Relaxed crystal structures

LaGaO3 (Cmcm), relaxed in r2SCAN:
{"group": "Cmcm", "cell": {"a": 3.206, "b": 10.094, "c": 7.446}, "sites": [["La", "4c", 0, 0.2542, 0.25], ["Ga", "4a", 0, 0, 0], ["O", "4c", 0.5, 0.4395, 0.25], ["O", "8f", 0.5, 0.1299, 0.0476]]}

LaGaO3 (I4/mcm), relaxed in r2SCAN:
{"group": "I4/mcm", "cell": {"a": 5.471, "c": 7.847}, "sites": [["La", "4b", 0, 0.5, 0.25], ["Ga", "4c", 0, 0, 0], ["O", "4a", 0, 0, 0.25], ["O", "8h", 0.3004, 0.8004, 0]]}

LaGaO3 (Pm-3m), relaxed in r2SCAN:
{"group": "Pm-3m", "cell": {"a": 3.878}, "sites": [["La", "1b", 0.5, 0.5, 0.5], ["Ga", "1a", 0, 0, 0], ["O", "3d", 0.5, 0, 0]]}
